Zr2TaNb5S12 (P1)

Zr2TaNb5S12 was built from ZrNb3O6 (R-3; itself a constructed crystal) by replacing 16.7% of the Nb by Ta in an ordered pattern, then replacing O by S.

Method
We optimised the atoms and lattice with plane-wave HSE06 in our DFT code. We then ran SCAN+rVV10 (VASP) on the result. For comparison we relaxed it with r2SCAN (our DFT code).

Computing times, on virtual CPUs of a shared AMD EPYC server
Method | k-points | One run
HSE06 (our DFT code) | 3×3×3 | 2.9 min on 2 CPUs
r2SCAN (our DFT code) | 3×3×3 | 2.7 min on 1 CPU
SCAN+rVV10 (VASP) | 3×3×3 | not given
r2SCAN+rVV10 (VASP) | 3×3×3 | not given
DD-RSH-CAM (VASP) | 2×2×2 | not given
One run is the wall time to compute the 20-atom cell from scratch, at fixed geometry with those k-points, plus any analysis of its bands, orbitals and charges, which differs between methods. One run of DD-RSH-CAM (VASP) leaves out the run for its permittivity.

The formation energy's elemental references include the S8 molecule. SCAN+rVV10 is the meta-GGA SCAN with nonlocal correlation for dispersion forces. SCAN+rVV10 typically makes a semiconductor's gap 0.8 eV too narrow.

Structure
The crystal is triclinic (P1). Its primitive cell in fractional coordinates:
a, b, c = 7.822, 7.818, 7.816 Å; α, β, γ = 72.77°, 72.72°, 72.8°
S 0.7048 0.8654 0.4295
S 0.2948 0.1346 0.5702
S 0.4302 0.7043 0.8667
S 0.5696 0.2963 0.1344
S 0.865 0.4303 0.7044
S 0.1369 0.57 0.2936
S 0.9153 0.2247 0.352
S 0.0846 0.7758 0.6477
S 0.3526 0.9149 0.2231
S 0.6475 0.0847 0.7759
S 0.2241 0.3523 0.9157
S 0.7748 0.6481 0.084
Zr 0.2441 0.2432 0.2449
Zr 0.7564 0.7561 0.7542
Ta 0.467 0.5939 0.2266
Nb 0.5333 0.4051 0.7758
Nb 0.2248 0.4664 0.595
Nb 0.7743 0.5338 0.4054
Nb 0.5946 0.2248 0.467
Nb 0.405 0.7753 0.534

Stability
At 0 K, PBEsol in our DFT code finds no imaginary vibration at the zone centre.

Properties
Method | Band gap (eV) | Formation energy (eV/atom) | Volume per atom (Å³) | Harmonic-mean electron mass (m_e)
HSE06 | 1.05 | −1.284 | 21.22 | n/a
r2SCAN | 0.63 | −1.331 | 21.52 | 0.520
SCAN+rVV10 | 0.61 | n/a | n/a | 0.520

In HSE06 the gap is direct. PBEsol in our DFT code disagrees on the band gap, giving 0.27 eV.